Relaxed structures from a DFT study of interstitial H in amorphous In-Ga-Zn oxide (In:Ga:Zn = 3:1:2)

They can include metastable forms and reference structures, such as a clean host or a free molecule. Learned potentials proposed many of the starting structures, and made any amorphous part.

A periodic cell (Ga12HIn36O96Zn24, charge +1), relaxed in HSE06:
169
Lattice="12.9333 0 0 0 12.9333 0 0 0 12.9333" pbc="T T T"
O 7.172 6.692 0.17
O 5.111 2.972 0.411
O 7.966 4.085 0.357
O 7.072 10.649 0.35
Ga 1.102 5.042 0.467
O 7.655 0.698 0.639
Zn 3.247 2.499 0.769
O 10.312 3.014 0.939
In 6.099 4.8 0.929
O 4.34 5.755 0.938
O 12.24 5.12 1.008
In 8.845 11.587 1.102
O 10.599 12.701 1.103
Zn 11.222 6.787 1.157
Zn 8.54 7.716 1.175
O 0.107 0.626 1.34
O 1.814 6.634 1.298
Zn 5.926 9.268 1.321
Ga 12.339 11.868 1.277
O 12.171 8.52 1.362
In 1.336 8.771 1.412
O 1.985 3.818 1.496
O 9.649 9.64 1.6
O 1.759 10.888 2.022
In 3.619 11.788 1.989
O 5.591 12.595 2.123
O 3.057 0.939 2.171
In 8.975 4.288 2.224
O 9.608 6.392 2.208
In 10.888 1.502 2.277
Ga 7.271 1.041 2.462
In 3.163 5.401 2.607
O 7.195 8.366 2.556
Ga 11.149 9.403 2.65
O 8.767 2.192 2.841
O 4.806 10.064 2.787
O 6.952 4.939 2.905
O 12.155 10.899 2.863
O 8.073 12.259 3.013
In 1.189 1.253 3.063
O 12.546 2.557 3.198
In 12.508 4.597 3.2
Zn 4.198 1.863 3.495
O 6.102 1.903 3.545
O 1.675 8.613 3.493
O 12.139 6.625 3.746
O 4.278 6.823 3.744
In 6.248 11.324 3.708
O 4.106 3.862 3.773
O 10.435 4.341 3.779
In 6.443 6.837 3.832
Zn 8.495 8.932 3.91
O 1.47 5.287 3.991
O 10.672 0.519 4.114
In 1.062 10.698 4.094
In 3.716 8.806 4.191
O 10.44 8.869 4.237
In 10.188 6.423 4.345
In 6.281 3.683 4.615
O 0.608 12.736 4.596
O 2.505 1.785 4.712
Zn 9.44 2.544 4.664
O 8.313 7.147 4.903
O 3.1 10.695 4.865
In 9.128 12.219 4.851
In 0.791 7.271 4.955
O 7.8 10.41 4.969
In 2.377 3.812 5.15
O 5.567 8.386 5.307
O 5.554 12.23 5.457
O 6.161 5.573 5.616
O 8.308 0.92 5.704
O 8.206 3.766 5.67
O 0.233 9.583 5.712
Zn 11.237 9.82 5.723
In 11.834 0.63 5.825
Zn 1.839 0.468 5.984
O 10.8 2.491 6.147
In 4.386 6.552 6.092
O 2.582 7.603 6.06
Ga 4.142 11.34 6.227
O 5.559 2.549 6.271
O 0.628 3.606 6.305
O 10.619 11.689 6.271
O 10.31 5.846 6.46
O 3.494 4.747 6.564
In 8.079 5.713 6.615
In 6.89 9.257 6.626
In 6.533 0.79 6.705
O 12.873 6.586 6.85
In 11.791 4.386 6.864
O 2.915 12.335 7.126
O 0.355 0.826 7.349
In 9.139 2.734 7.422
Ga 4.544 3.51 7.411
O 4.928 10.169 7.456
O 10.964 9.216 7.562
Zn 0.335 9.823 7.635
Zn 11.182 7.269 7.718
O 7.448 7.489 7.719
O 3.234 2.274 7.833
Zn 1.261 2.6 7.797
Zn 1.624 6.908 7.789
O 7.779 10.582 7.972
O 4.673 7.253 8.097
H 5.642 7.263 8.212
In 9.906 10.887 8.172
O 7.78 1.521 8.294
O 5.369 0.01 8.358
Ga 3.629 0.561 8.367
O 8.516 4.53 8.374
O 10.999 3.354 8.644
O 5.363 4.532 8.679
O 1.696 8.728 8.744
In 3.714 8.999 8.772
O 2.368 5.662 9.071
O 12.884 10.983 9.085
In 6.084 11.115 9.147
Zn 0.541 12.786 9.127
O 9.973 6.963 9.275
Ga 8.216 7.381 9.401
Zn 10.223 4.931 9.504
O 9.82 12.347 9.513
O 0.927 3.278 9.569
Zn 7.062 4.204 9.626
O 2.369 0.6 9.695
O 12.269 5.803 9.673
Ga 4.026 5.212 9.775
In 8.129 0.772 10.125
Zn 12.042 2.525 10.073
Ga 0.926 5.091 10.093
O 5.021 9.638 10.211
O 7.382 6.044 10.433
Zn 2.384 2.483 10.545
O 7.663 8.719 10.551
O 12.512 0.696 10.723
O 3.955 3.567 10.739
In 0.831 9.777 10.653
O 2.547 10.885 10.672
O 7.035 12.019 10.79
O 7.021 2.674 10.879
O 4.404 6.614 10.88
Zn 11.237 6.99 10.856
O 12.12 8.682 11.022
O 9.624 1.355 11.413
Zn 7.921 10.361 11.435
In 10.85 12.543 11.361
O 4.903 0.754 11.502
O 10.209 4.93 11.498
In 6.141 7.597 11.479
In 3.026 12.706 11.524
Ga 5.306 2.55 11.55
O 1.659 5.487 11.747
O 12.612 3.189 11.916
Zn 3.78 9.847 11.88
Zn 8.52 5.667 12.074
O 9.634 10.954 12.057
O 2.236 1.539 12.294
O 2.06 8.758 12.382
Zn 0.317 1.458 12.506
O 12.36 11.12 12.528
In 3.207 6.929 12.554
O 10.103 7.49 12.577
In 10.984 9.423 12.561
Zn 8.551 2.314 12.699
Ga 11.233 4.006 12.684
In 6.013 12.478 12.826
O 4.838 8.505 12.866
O 4.083 11.521 12.916

A periodic cell (Ga12HIn36O96Zn24, charge -1), relaxed in r2SCAN:
169
Lattice="12.9333 0 0 0 12.9333 0 0 0 12.9333" pbc="T T T"
O 4.015 11.565 0.048
O 4.763 8.477 0.089
O 7.105 6.783 0.236
O 8.047 4.172 0.268
Ga 1.008 4.75 0.398
O 7.054 10.636 0.376
Zn 3.432 2.637 0.463
O 7.598 0.784 0.68
In 6.138 4.864 0.743
O 10.298 2.981 0.942
O 10.577 12.758 0.925
O 4.28 5.575 0.972
O 0.334 0.464 1.109
O 12.192 5.14 1.127
In 8.87 11.582 1.135
Ga 0.133 11.574 1.179
O 1.763 6.459 1.296
Zn 11.153 6.761 1.316
Zn 8.479 7.786 1.318
In 1.289 8.545 1.356
O 12.105 8.496 1.42
Zn 5.859 9.315 1.415
O 2.024 3.644 1.513
O 1.743 10.649 1.505
O 9.657 9.693 1.72
O 3.328 1.194 1.831
In 3.492 11.914 2.076
In 8.922 4.266 2.242
O 5.591 12.6 2.193
In 10.858 1.364 2.285
O 9.51 6.383 2.325
Ga 7.239 1.017 2.552
In 1.392 1.57 2.578
In 3.128 5.343 2.671
O 7.155 8.473 2.66
Ga 11.197 9.531 2.713
O 8.775 2.146 2.84
O 4.678 10.122 2.843
O 12.342 10.945 2.842
O 6.898 4.902 2.858
O 12.526 2.464 3.016
O 8.06 12.215 3.009
In 12.466 4.503 3.282
Zn 4.176 2.043 3.364
O 6.06 2 3.543
O 1.626 8.595 3.468
O 4.318 6.84 3.631
O 1.996 12.435 3.553
O 12.1 6.581 3.747
O 10.398 4.282 3.802
In 6.444 6.8 3.818
In 6.219 11.284 3.755
O 4.129 3.949 3.956
Zn 8.521 8.956 4.021
O 10.758 0.327 4.115
O 1.452 5.191 4.053
In 1.144 10.613 4.134
In 3.72 8.713 4.223
O 10.476 8.98 4.303
O 2.371 1.983 4.446
In 10.168 6.346 4.414
Zn 9.374 2.552 4.66
In 6.198 3.701 4.773
In 0.788 7.173 4.909
O 8.313 7.158 4.909
In 9.093 12.227 4.876
O 7.759 10.417 5.067
O 3.031 10.374 5.175
Zn 2.04 0.359 5.369
O 8.057 0.95 5.398
In 2.424 3.832 5.409
O 5.55 8.381 5.423
O 5.46 12.208 5.471
H 0.372 12.878 5.504
O 8.178 3.836 5.674
O 6.156 5.647 5.653
O 0.171 9.775 5.791
Zn 11.186 9.964 5.798
In 11.715 0.659 6.041
O 2.556 7.48 5.987
O 10.65 2.4 6.117
In 4.457 6.639 6.327
Ga 4.092 11.304 6.305
O 0.506 3.739 6.382
O 10.487 11.765 6.418
O 10.298 5.899 6.546
O 5.582 2.651 6.578
In 6.487 0.789 6.7
In 8.05 5.783 6.658
O 3.572 4.798 6.796
In 6.824 9.306 6.776
O 12.83 6.822 6.862
O 2.796 12.45 6.908
O 2.942 2.248 7.338
In 9.102 2.812 7.413
In 12.007 4.807 7.371
Zn 10.99 7.441 7.636
O 10.874 9.322 7.626
O 4.893 10.28 7.642
Zn 1.038 2.439 7.695
O 7.662 7.601 7.733
Zn 0.304 9.882 7.696
Ga 4.446 3.464 7.811
Zn 1.628 7.086 7.786
O 12.658 1.035 7.962
O 8.03 1.222 8.13
O 7.722 10.699 8.075
Ga 3.505 0.689 8.178
O 5.245 0.082 8.314
O 4.464 7.509 8.257
In 9.835 10.983 8.313
O 8.404 4.549 8.4
O 10.87 3.421 8.68
O 5.4 4.81 8.743
O 1.619 8.81 8.784
In 3.626 9.273 9.044
O 2.368 5.822 9.073
O 12.777 10.901 9.238
Zn 0.448 12.675 9.245
Ga 4.179 6.034 9.328
O 10.034 6.892 9.308
In 6.047 11.292 9.262
O 12.449 5.682 9.395
O 0.88 3.218 9.547
Ga 8.286 7.439 9.452
O 2.302 0.434 9.557
Zn 11.95 2.142 9.609
O 4.199 2.611 9.609
Zn 9.947 4.847 9.618
Zn 6.996 4.384 9.743
O 9.975 12.399 9.702
In 8.308 0.823 10.101
Ga 1.066 4.999 10.073
Zn 2.402 2.371 10.288
O 5.137 9.724 10.435
O 7.518 6.117 10.541
O 7.136 2.639 10.636
O 7.788 8.766 10.615
O 2.607 10.745 10.63
Zn 11.443 6.758 10.713
O 12.507 0.733 10.839
In 0.756 9.709 10.78
O 7.16 12.111 10.834
O 4.542 6.596 11.008
Ga 5.375 2.346 11.05
O 12.134 8.419 11.179
O 4.992 0.594 11.432
O 9.728 1.512 11.434
Zn 7.94 10.437 11.442
In 3.092 12.66 11.409
O 10.433 5.066 11.521
In 6.158 7.797 11.541
O 1.752 5.353 11.748
In 10.884 12.604 11.668
O 2.362 1.603 12.068
Zn 3.7 9.823 12.098
O 9.667 10.887 12.108
Zn 8.678 5.911 12.185
O 12.922 3.385 12.301
O 2.038 8.591 12.29
Zn 0.437 1.519 12.405
O 12.459 10.95 12.458
O 5.075 3.244 12.64
In 3.202 6.778 12.578
In 10.928 9.309 12.604
Zn 8.599 2.32 12.764
Ga 11.279 3.982 12.752
O 9.894 7.473 12.795
In 5.998 12.472 12.925

A periodic cell (Ga12HIn36O96Zn24, charge -1), relaxed in HSE06:
169
Lattice="12.9333 0 0 0 12.9333 0 0 0 12.9333" pbc="T T T"
In 5.996 12.474 0.014
O 4.803 8.487 0.083
O 4.025 11.575 0.077
O 7.116 6.751 0.236
O 8.042 4.154 0.281
Ga 1.022 4.743 0.396
O 7.067 10.659 0.38
Zn 3.428 2.614 0.451
O 7.571 0.789 0.694
In 6.142 4.845 0.75
O 10.306 2.986 0.94
O 10.54 12.798 0.898
O 4.297 5.583 0.956
O 0.366 0.44 1.109
O 12.209 5.143 1.127
In 8.88 11.579 1.134
Ga 0.178 11.555 1.182
O 1.785 6.454 1.303
Zn 11.163 6.765 1.322
Zn 8.49 7.748 1.326
In 1.294 8.526 1.38
O 12.122 8.491 1.448
Zn 5.88 9.32 1.431
O 2.044 3.647 1.501
O 1.773 10.622 1.548
O 9.7 9.713 1.694
O 3.325 1.188 1.839
In 3.51 11.911 2.094
In 8.918 4.25 2.243
O 5.587 12.599 2.222
In 10.847 1.364 2.287
O 9.529 6.351 2.326
Ga 7.239 1.011 2.564
In 1.397 1.548 2.582
In 3.149 5.335 2.652
O 7.185 8.45 2.663
Ga 11.211 9.551 2.72
O 8.776 2.14 2.832
O 12.372 10.948 2.834
O 6.905 4.908 2.854
O 4.704 10.117 2.867
O 12.534 2.452 2.974
O 8.058 12.198 2.999
In 12.455 4.478 3.257
Zn 4.177 2.055 3.356
O 6.062 2.036 3.513
O 1.611 8.573 3.499
O 4.329 6.846 3.603
O 2.025 12.427 3.569
O 10.398 4.251 3.792
O 12.095 6.533 3.778
In 6.449 6.793 3.815
In 6.221 11.297 3.776
O 4.128 3.96 3.954
O 1.452 5.154 4.022
O 10.738 0.328 4.105
Zn 8.536 8.939 4.053
In 1.164 10.607 4.12
In 3.732 8.698 4.224
O 10.489 9.037 4.308
O 2.369 1.994 4.438
In 10.167 6.287 4.417
Zn 9.335 2.514 4.67
In 6.194 3.698 4.777
In 0.818 7.085 4.886
O 8.332 7.125 4.901
In 9.086 12.222 4.859
O 7.743 10.409 5.066
O 3.036 10.343 5.177
Zn 2.057 0.372 5.376
O 7.997 0.91 5.351
In 2.422 3.832 5.397
O 5.552 8.354 5.428
H 0.355 0.051 5.474
O 5.441 12.208 5.475
O 6.16 5.642 5.644
O 8.168 3.831 5.683
O 0.177 9.984 5.837
Zn 11.199 9.985 5.841
In 11.69 0.646 6.048
O 2.564 7.435 5.967
O 10.606 2.353 6.124
In 4.462 6.613 6.323
Ga 4.086 11.29 6.303
O 0.514 3.788 6.401
O 10.449 11.805 6.419
O 10.306 5.894 6.549
O 5.57 2.641 6.568
In 6.479 0.793 6.699
In 8.049 5.785 6.654
O 3.576 4.774 6.783
O 12.829 6.866 6.845
In 6.81 9.294 6.776
O 2.785 12.426 6.911
O 2.93 2.224 7.337
In 9.11 2.84 7.424
In 12.027 4.86 7.387
Zn 10.958 7.474 7.619
O 10.653 9.319 7.575
O 4.886 10.266 7.631
Zn 1.028 2.46 7.69
O 7.643 7.59 7.733
Zn 0.525 10.019 7.68
Ga 4.434 3.44 7.808
Zn 1.627 7.11 7.779
O 12.654 1.047 7.966
O 8.034 1.242 8.107
O 7.668 10.707 8.059
Ga 3.489 0.67 8.181
O 4.478 7.482 8.236
O 5.232 0.075 8.297
In 9.756 11.01 8.28
O 8.403 4.564 8.394
O 10.882 3.458 8.662
O 5.367 4.782 8.764
O 1.69 8.837 8.769
In 3.678 9.235 9.047
O 2.364 5.832 9.063
O 12.833 10.894 9.237
Ga 4.171 6.028 9.324
O 10.027 6.908 9.314
In 6.027 11.302 9.253
Zn 0.425 12.696 9.272
O 12.462 5.707 9.395
Ga 8.274 7.443 9.45
O 2.305 0.411 9.566
Zn 11.957 2.162 9.592
O 4.189 2.581 9.602
O 0.887 3.232 9.552
Zn 9.954 4.872 9.612
Zn 6.99 4.384 9.729
O 9.943 12.386 9.691
In 8.28 0.824 10.077
Ga 1.072 5.011 10.073
Zn 2.394 2.346 10.281
O 5.117 9.771 10.424
O 7.523 6.113 10.54
O 7.108 2.629 10.599
O 7.749 8.764 10.612
Zn 11.444 6.789 10.703
O 2.582 10.756 10.703
O 12.466 0.742 10.85
In 0.757 9.73 10.813
O 7.154 12.111 10.807
Ga 5.364 2.336 11.046
O 4.517 6.656 10.985
O 12.152 8.434 11.208
O 9.682 1.5 11.414
Zn 7.939 10.445 11.438
In 3.101 12.653 11.425
O 4.992 0.588 11.458
O 10.445 5.066 11.523
In 6.172 7.765 11.565
O 1.749 5.365 11.749
In 10.839 12.619 11.655
O 2.354 1.582 12.061
Zn 3.704 9.826 12.122
O 9.677 10.882 12.1
Zn 8.688 5.893 12.186
O 12.925 3.381 12.316
O 2.051 8.58 12.33
Zn 0.43 1.509 12.41
O 12.472 10.933 12.483
O 5.064 3.251 12.623
In 3.206 6.779 12.579
In 10.937 9.317 12.627
Zn 8.604 2.299 12.784
Ga 11.289 3.992 12.76
O 9.907 7.479 12.803

A periodic cell (Ga12HIn36O96Zn24, charge -1), relaxed in r2SCAN:
169
Lattice="12.9333 0 0 0 12.9333 0 0 0 12.9333" pbc="T T T"
O 4.82 8.452 0.022
O 4.147 11.429 0.001
O 7.128 6.742 0.193
O 8.029 4.14 0.261
O 7.098 10.606 0.309
Ga 1.086 4.917 0.503
O 7.592 0.781 0.615
Zn 3.336 2.609 0.638
In 6.119 4.818 0.749
O 10.506 12.786 0.774
O 10.294 2.991 0.947
O 4.293 5.619 0.999
O 12.237 5.065 1.078
In 8.887 11.545 1.068
Ga 0.111 11.645 1.166
O 0.093 0.564 1.308
O 1.793 6.532 1.335
Zn 11.169 6.699 1.253
Zn 8.506 7.746 1.256
Zn 5.923 9.29 1.348
O 12.116 8.417 1.404
In 1.274 8.619 1.419
O 1.991 3.72 1.572
O 9.641 9.623 1.615
O 1.741 10.933 1.954
In 3.645 11.828 1.966
O 3.086 0.987 2.067
O 5.617 12.61 2.133
In 10.893 1.343 2.182
In 8.914 4.246 2.236
O 9.537 6.359 2.274
Ga 7.234 1.01 2.489
O 7.171 8.413 2.614
Ga 11.154 9.454 2.645
In 3.146 5.347 2.709
O 12.252 10.886 2.75
O 8.758 2.132 2.807
O 4.76 10.078 2.793
O 6.882 4.891 2.852
O 8.055 12.182 2.943
In 1.204 1.321 2.983
O 12.459 2.468 3.198
In 12.478 4.498 3.347
Zn 4.136 1.923 3.468
O 6.032 1.984 3.485
O 1.618 8.646 3.483
O 4.274 6.857 3.696
In 6.235 11.296 3.733
O 10.38 4.289 3.802
O 12.113 6.571 3.756
In 6.414 6.792 3.801
O 10.698 0.238 3.948
O 4.097 3.89 3.945
Zn 8.485 8.913 3.997
O 1.466 5.22 4.096
In 1.028 10.713 4.141
In 3.689 8.793 4.237
O 10.442 8.917 4.248
In 10.164 6.346 4.389
O 2.447 1.839 4.636
Zn 9.371 2.501 4.63
O 0.658 12.763 4.561
In 6.199 3.675 4.734
In 9.074 12.187 4.825
O 8.297 7.118 4.889
In 0.778 7.236 4.927
O 3.067 10.697 4.873
O 7.753 10.391 5.035
O 8.053 0.91 5.352
In 2.416 3.8 5.4
O 5.531 8.395 5.382
O 5.483 12.26 5.431
O 6.141 5.621 5.633
In 11.816 0.545 5.702
O 8.188 3.782 5.667
Zn 11.189 9.882 5.737
O 0.18 9.67 5.774
Zn 1.88 0.525 5.987
O 10.691 2.244 6.047
O 2.572 7.609 5.974
Ga 4.099 11.375 6.247
In 4.427 6.629 6.27
O 10.54 11.707 6.298
O 0.502 3.729 6.372
O 5.548 2.651 6.534
O 10.312 5.877 6.535
In 8.05 5.72 6.634
In 6.504 0.822 6.684
O 3.53 4.797 6.793
In 6.818 9.274 6.751
O 12.846 6.811 6.871
O 2.884 12.343 7.163
O 0.261 0.71 7.322
O 2.949 2.18 7.403
In 9.235 2.766 7.392
In 12.049 4.827 7.395
O 4.911 10.268 7.531
Zn 10.983 7.427 7.622
O 10.916 9.315 7.606
Zn 0.996 2.475 7.745
O 7.662 7.557 7.691
Zn 0.222 9.861 7.715
Ga 4.422 3.445 7.791
Zn 1.637 7.108 7.79
O 7.754 10.657 8.038
O 8.033 1.277 8.099
O 4.444 7.5 8.211
In 9.863 11.001 8.232
O 5.345 0.1 8.352
Ga 3.591 0.693 8.378
O 8.438 4.475 8.385
O 10.977 3.369 8.695
O 5.381 4.782 8.725
O 1.582 8.816 8.744
In 3.609 9.306 8.945
O 2.363 5.844 9.085
Zn 0.459 12.755 9.138
O 12.767 10.964 9.234
In 6.069 11.255 9.21
Ga 4.183 6.036 9.303
O 10.038 6.865 9.28
O 12.435 5.676 9.429
Ga 8.289 7.402 9.408
O 0.922 3.25 9.525
O 4.207 2.567 9.621
Zn 9.969 4.821 9.576
O 9.918 12.421 9.619
O 2.285 0.468 9.661
Zn 6.987 4.311 9.699
In 8.265 0.854 10.062
Ga 1.07 5.035 10.092
Zn 11.972 2.512 10.166
O 5.222 9.636 10.322
Zn 2.409 2.401 10.359
O 7.498 6.074 10.48
O 2.71 10.642 10.495
O 7.855 8.711 10.609
O 7.06 2.608 10.684
Zn 11.399 6.777 10.734
O 12.52 0.705 10.771
In 0.787 9.772 10.768
O 7.156 12.11 10.806
O 4.522 6.56 11.003
Ga 5.301 2.304 11.142
O 12.193 8.423 11.122
O 9.743 1.587 11.332
Zn 7.973 10.416 11.363
O 4.858 0.553 11.452
O 10.391 5.034 11.489
In 6.191 7.737 11.474
In 10.854 12.619 11.546
In 2.908 12.623 11.562
O 1.705 5.39 11.787
Zn 3.823 9.791 11.942
O 12.677 3.194 11.973
O 9.71 10.861 12.005
Zn 8.656 5.854 12.142
O 2.34 1.779 12.153
O 2.066 8.713 12.427
Zn 0.467 1.421 12.479
O 12.483 10.838 12.535
H 1.449 12.228 12.505
In 3.241 6.854 12.611
In 10.954 9.279 12.552
Zn 8.597 2.307 12.719
Ga 11.257 3.97 12.728
O 9.962 7.413 12.709
O 5.03 3.141 12.787
In 6.043 12.443 12.808

A periodic cell (Ga12HIn36O96Zn24, charge -1), relaxed in HSE06:
169
Lattice="12.9333 0 0 0 12.9333 0 0 0 12.9333" pbc="T T T"
O 4.862 8.459 0.022
O 4.164 11.439 0.015
O 7.134 6.72 0.178
O 8.025 4.131 0.272
O 7.123 10.63 0.316
Ga 1.107 4.951 0.51
O 7.553 0.803 0.626
Zn 3.323 2.608 0.613
In 6.124 4.811 0.747
O 10.462 12.828 0.742
O 10.298 2.996 0.946
O 4.313 5.631 0.993
O 12.253 5.067 1.066
In 8.906 11.536 1.078
Zn 11.168 6.696 1.246
Ga 0.156 11.621 1.194
O 0.093 0.532 1.315
O 1.818 6.541 1.346
Zn 8.512 7.715 1.257
O 12.127 8.396 1.441
In 1.271 8.608 1.442
Zn 5.94 9.302 1.366
O 2.023 3.751 1.549
O 9.68 9.643 1.616
O 1.778 10.941 2
In 3.663 11.835 1.969
O 3.076 0.981 2.087
In 10.891 1.341 2.175
In 8.91 4.233 2.237
O 5.615 12.611 2.158
O 9.548 6.331 2.272
Ga 7.227 1.013 2.496
O 7.192 8.389 2.612
In 3.172 5.343 2.699
Ga 11.172 9.453 2.663
O 8.758 2.128 2.801
O 6.885 4.892 2.847
O 4.782 10.086 2.816
O 12.289 10.865 2.77
O 8.054 12.177 2.933
In 1.195 1.288 2.996
O 12.473 2.468 3.143
In 12.467 4.482 3.323
Zn 4.125 1.935 3.471
O 6.025 2.006 3.473
O 1.611 8.635 3.504
O 4.291 6.869 3.664
O 10.38 4.274 3.793
O 12.113 6.531 3.779
In 6.419 6.782 3.796
In 6.236 11.316 3.753
O 10.701 0.238 3.938
O 4.096 3.899 3.949
Zn 8.491 8.901 4.012
O 1.466 5.195 4.065
In 3.697 8.781 4.237
In 1.048 10.713 4.167
O 10.45 8.928 4.257
In 10.166 6.313 4.384
O 2.423 1.859 4.635
Zn 9.344 2.479 4.635
O 0.656 12.766 4.572
In 6.193 3.674 4.739
In 9.071 12.194 4.803
O 8.309 7.089 4.876
In 0.808 7.166 4.902
O 3.074 10.662 4.899
O 7.745 10.388 5.027
O 8.008 0.881 5.319
In 2.408 3.808 5.388
O 5.529 8.375 5.39
O 5.475 12.254 5.445
O 6.144 5.619 5.627
In 11.803 0.521 5.708
O 8.181 3.78 5.672
O 0.18 9.775 5.82
Zn 11.197 9.891 5.754
O 2.581 7.565 5.945
Zn 1.873 0.544 6
O 10.657 2.193 6.05
In 4.437 6.618 6.276
Ga 4.096 11.368 6.26
O 10.506 11.723 6.287
O 0.503 3.767 6.385
O 5.541 2.647 6.532
O 10.319 5.882 6.531
In 8.056 5.723 6.623
In 6.497 0.827 6.682
In 6.801 9.268 6.746
O 3.536 4.786 6.771
O 12.851 6.836 6.849
O 2.891 12.357 7.157
O 0.244 0.722 7.323
O 2.937 2.175 7.404
In 9.246 2.786 7.396
In 12.062 4.869 7.398
O 4.899 10.259 7.536
Zn 10.965 7.454 7.604
O 10.848 9.334 7.602
Zn 0.986 2.492 7.738
O 7.662 7.557 7.68
Zn 0.29 9.913 7.733
Ga 4.406 3.437 7.783
Zn 1.643 7.127 7.777
O 7.721 10.65 8.023
O 8.035 1.298 8.074
O 4.433 7.491 8.203
In 9.807 11.012 8.198
O 5.346 0.088 8.346
Ga 3.594 0.697 8.384
O 8.44 4.489 8.372
O 10.984 3.398 8.676
O 5.339 4.765 8.748
O 1.618 8.822 8.738
In 3.622 9.298 8.962
O 2.357 5.839 9.069
Zn 0.45 12.758 9.148
In 6.062 11.248 9.206
Ga 4.168 6.044 9.306
O 10.035 6.883 9.276
O 12.803 10.956 9.27
O 12.442 5.687 9.42
Ga 8.283 7.412 9.4
O 0.926 3.26 9.528
O 4.194 2.531 9.609
Zn 9.975 4.843 9.567
O 9.858 12.402 9.602
O 2.29 0.445 9.665
Zn 6.978 4.32 9.673
In 8.212 0.858 10.033
Ga 1.074 5.046 10.091
Zn 11.983 2.53 10.155
O 5.217 9.653 10.312
Zn 2.397 2.376 10.354
O 7.501 6.08 10.466
O 2.71 10.621 10.526
O 7.026 2.607 10.642
O 7.83 8.72 10.595
Zn 11.408 6.803 10.712
O 12.473 0.695 10.766
In 0.795 9.786 10.814
O 7.145 12.105 10.794
O 4.505 6.612 10.991
Ga 5.287 2.301 11.134
O 12.224 8.419 11.16
O 9.675 1.579 11.305
Zn 7.999 10.425 11.367
O 4.855 0.555 11.479
O 10.398 5.042 11.489
In 6.202 7.727 11.48
In 10.781 12.66 11.516
In 2.917 12.612 11.564
O 1.696 5.413 11.785
O 12.649 3.165 11.963
Zn 3.842 9.795 11.962
O 9.747 10.857 12.004
O 2.323 1.759 12.148
Zn 8.66 5.843 12.133
Zn 0.449 1.394 12.475
O 2.097 8.708 12.48
H 1.456 12.217 12.498
In 3.263 6.87 12.626
In 10.98 9.281 12.578
O 12.552 10.763 12.599
Zn 8.596 2.294 12.739
Ga 11.262 3.975 12.728
O 9.964 7.432 12.72
O 5.013 3.166 12.759
In 6.052 12.445 12.813
